Relaxed point defects in LiZrCuTe3 (Pnma)

Each is one defect in a periodic cell, named by the atoms that it adds and removes. Nearby atoms may have rearranged, and its site needn't be the most stable one. Unless it was free, the lattice is the bulk crystal's, which may come from another functional.

Zr in place of one Cu atom (Cu11Li12Te36Zr13, charge +2, atomic moments summing to 0.6 μB), relaxed in r2SCAN:
72
Lattice="11.1711 0 0 0 12.1619 0 0 0 14.2486" pbc="T T T"
Li 9.262 1.024 0.093
Li 9.497 5.094 0.28
Li 9.514 9.089 0.27
Te 0.675 1.009 1.431
Te 0.938 5.096 1.592
Te 4.988 5.05 1.624
Te 0.947 9.085 1.604
Te 4.987 9.157 1.628
Te 4.669 1.021 1.897
Te 8.273 3.04 2.219
Te 8.347 7.098 2.247
Te 8.263 11.149 2.224
Cu 3.009 5.061 3.199
Cu 3.02 9.161 3.216
Zr 10.872 3.183 3.334
Zr 10.852 10.998 3.323
Zr 10.913 7.089 3.476
Zr 2.411 1.019 3.644
Zr 5.355 7.099 3.573
Zr 5.607 3.165 3.679
Zr 5.595 11.041 3.682
Cu 8.75 1.012 3.82
Cu 8.502 5.046 3.877
Cu 8.501 9.144 3.878
Te 2.765 7.108 4.79
Te 3.009 3.274 5.117
Te 3.019 10.94 5.146
Te 10.893 1.006 5.244
Te 10.527 5.034 5.438
Te 10.526 9.145 5.432
Te 6.727 1.02 5.475
Te 6.503 5.162 5.537
Te 6.507 9.031 5.538
Li 4.262 1.01 6.897
Li 3.926 5.228 6.966
Li 3.95 8.959 6.975
Li 7.267 3.009 7.633
Li 7.264 11.177 7.623
Li 7.27 7.096 7.739
Te 0.594 3.037 8.69
Te 0.596 7.095 8.682
Te 0.594 11.151 8.691
Te 4.705 3.053 8.834
Te 4.705 11.136 8.84
Te 4.706 7.093 8.892
Te 8.405 1.002 9.448
Te 8.408 5.04 9.438
Te 8.405 9.127 9.438
Cu 2.524 3.024 10.318
Cu 2.494 7.085 10.348
Cu 2.523 11.143 10.321
Zr 0.215 1.013 10.673
Zr 5.811 1.014 10.693
Zr 0.221 5.067 10.665
Zr 5.831 5.051 10.718
Zr 0.217 9.122 10.667
Zr 5.829 9.136 10.72
Cu 8.108 3.025 11.046
Cu 8.121 7.086 11.014
Cu 8.108 11.144 11.048
Te 2.818 1.004 11.922
Te 2.824 5.051 11.92
Te 2.822 9.117 11.923
Te 10.273 3.057 12.536
Te 10.277 7.094 12.533
Te 10.272 11.135 12.539
Te 6.185 3.024 12.695
Te 6.212 7.089 12.679
Te 6.184 11.158 12.696
Li 1.68 3.05 13.619
Li 1.681 7.089 13.646
Li 1.682 11.125 13.621

One Li vacancy (Cu24Li23Te72Zr24, charge -1), relaxed in r2SCAN:
143
Lattice="-11.1711 -12.1619 0 11.1711 -12.1619 0 -11.1711 0 14.2486" pbc="T T T"
Li 9.582 -11.146 0.449
Li -1.602 -7.154 0.448
Li -1.595 -19.244 0.452
Li -1.605 -15.128 0.456
Li -1.595 -3.049 0.451
Te -6.138 -15.206 1.627
Te 5.024 -15.191 1.636
Te -6.133 -11.143 1.627
Te 5.009 -11.143 1.637
Te -6.135 -7.082 1.628
Te 5.028 -7.092 1.637
Te 0.956 -19.245 1.684
Te 0.95 -15.193 1.688
Te -10.205 -11.146 1.68
Te 0.905 -11.146 1.69
Te 0.95 -7.096 1.687
Te 0.957 -3.046 1.685
Te -2.763 -21.279 2.284
Te -2.769 -17.213 2.287
Te -2.784 -13.163 2.287
Te 8.406 -13.171 2.281
Te -2.783 -9.123 2.29
Te -2.77 -5.077 2.286
Cu -8.082 -15.198 3.242
Cu 3.077 -15.197 3.249
Cu -8.074 -11.146 3.241
Cu 3.026 -11.146 3.212
Cu -8.081 -7.092 3.239
Cu 3.078 -7.092 3.247
Zr -0.184 -21.276 3.525
Zr -0.2 -17.21 3.535
Zr -11.356 -13.177 3.524
Zr -0.226 -13.155 3.513
Zr -0.226 -9.135 3.513
Zr -0.201 -5.081 3.535
Zr -5.773 -17.23 3.612
Zr -5.743 -13.179 3.598
Zr 5.382 -13.168 3.617
Zr -5.741 -9.117 3.598
Zr 5.383 -9.127 3.617
Zr -5.773 -5.064 3.61
Cu -2.503 -23.306 3.891
Cu -2.506 -19.245 3.888
Cu -2.521 -15.165 3.894
Cu -2.522 -11.141 3.886
Cu -2.52 -7.118 3.895
Cu -2.505 -3.04 3.886
Te -8.337 -13.171 4.846
Te -8.335 -9.116 4.842
Te -8.354 -17.224 4.852
Te 2.816 -13.167 4.859
Te 2.817 -9.121 4.855
Te -8.353 -5.066 4.852
Te -4.628 -23.31 5.454
Te -4.629 -19.259 5.454
Te -0.559 -19.252 5.504
Te -11.73 -15.206 5.502
Te -4.64 -15.211 5.47
Te -0.564 -15.194 5.505
Te -11.722 -11.149 5.498
Te -4.632 -11.148 5.465
Te -0.581 -11.147 5.513
Te -4.64 -7.085 5.47
Te -0.565 -7.101 5.506
Te -4.628 -3.036 5.453
Li -7.184 -19.252 6.681
Li -7.192 -15.195 6.687
Li -7.187 -11.141 6.682
Li 3.987 -11.142 6.679
Li -7.191 -7.09 6.687
Li -7.183 -3.033 6.681
Li -4.007 -21.282 7.57
Li -4.004 -17.231 7.572
Li -15.177 -13.18 7.571
Li -4 -13.177 7.571
Li -4.002 -9.122 7.573
Li -4.005 -5.068 7.573
Te -10.615 -13.153 8.749
Te -10.614 -9.132 8.746
Te -6.558 -21.279 8.806
Te -10.623 -17.226 8.753
Te -6.556 -17.225 8.808
Te -6.552 -13.171 8.808
Te 0.541 -13.17 8.763
Te -6.554 -9.118 8.809
Te 0.539 -9.111 8.763
Te -10.622 -5.063 8.754
Te -6.557 -5.063 8.808
Te -6.557 -1.008 8.806
Te -2.836 -19.25 9.398
Te -14.007 -15.207 9.403
Te -2.837 -15.199 9.414
Te -14.005 -11.147 9.393
Te -2.841 -11.148 9.416
Te -2.84 -7.096 9.415
Cu -8.682 -21.281 10.372
Cu -8.679 -17.226 10.372
Cu -8.674 -13.169 10.371
Cu -8.676 -9.124 10.372
Cu -8.679 -5.073 10.374
Cu -8.68 -1.012 10.371
Zr -5.409 -19.256 10.648
Zr -16.581 -15.195 10.649
Zr -16.577 -11.143 10.648
Zr -10.996 -19.236 10.735
Zr -10.99 -15.177 10.73
Zr -5.417 -15.2 10.658
Zr -5.418 -11.145 10.663
Zr 0.175 -11.144 10.738
Zr -10.991 -7.115 10.731
Zr -5.419 -7.087 10.66
Zr -10.997 -3.053 10.732
Zr -11.008 -11.145 10.759
Cu -14.267 -17.228 11.021
Cu -3.094 -17.228 11.018
Cu -14.256 -13.173 11.01
Cu -3.1 -13.173 11.024
Cu -14.256 -9.119 11.01
Cu -3.099 -9.121 11.023
Te -8.419 -19.252 11.981
Te -8.415 -15.195 11.979
Te -19.589 -11.145 11.983
Te -8.419 -11.145 11.987
Te -8.416 -7.099 11.985
Te -8.417 -3.039 11.976
Te -12.141 -21.277 12.582
Te -16.215 -17.224 12.632
Te -12.144 -17.215 12.586
Te -5.042 -17.233 12.629
Te -16.205 -13.173 12.621
Te -12.14 -13.182 12.564
Te -5.046 -13.177 12.637
Te -0.97 -13.175 12.582
Te -16.204 -9.122 12.623
Te -12.14 -9.113 12.565
Te -5.045 -9.119 12.637
Te -12.143 -5.075 12.583
Li -9.591 -21.274 13.82
Li -9.594 -17.216 13.818
Li -20.762 -13.176 13.818
Li -9.637 -13.129 13.84
Li -9.64 -9.158 13.849
Li -9.594 -5.069 13.817
